Relaxed crystal structures

Ca3GeTe4 (R3m), relaxed in r2SCAN+rVV10:
{"group": "R3m", "cell": {"a": 8.891, "c": 11.039}, "sites": [["Ge", "3a", 0, 0, 0.022], ["Ca", "9b", 0.4996, 0.5004, -0.0162], ["Te", "3a", 0, 0, 0.4848], ["Te", "9b", 0.5069, 0.4931, 0.4786]]}

Ba4Ge2Te3 (F-43m), relaxed in r2SCAN+rVV10:
{"group": "F-43m", "cell": {"a": 14.391}, "sites": [["Ge", "16e", 0.0615, 0.0615, 0.0615], ["Ba", "24f", 0.2622, 0, 0], ["Ba", "4c", 0.25, 0.25, 0.25], ["Ba", "4d", 0.75, 0.75, 0.75], ["Te", "24g", -0.0023, 0.25, 0.25]]}

Mg4Ge2Te3 (P63/mmc), relaxed in r2SCAN+rVV10:
{"group": "P6_3/mmc", "cell": {"a": 4.092, "c": 29.681}, "sites": [["Ge", "4f", "1/3", "2/3", 0.0182], ["Mg", "4e", 0, 0, 0.0759], ["Mg", "4e", 0, 0, 0.1917], ["Te", "4f", "1/3", "2/3", 0.6331], ["Te", "2c", "1/3", "2/3", 0.25]]}
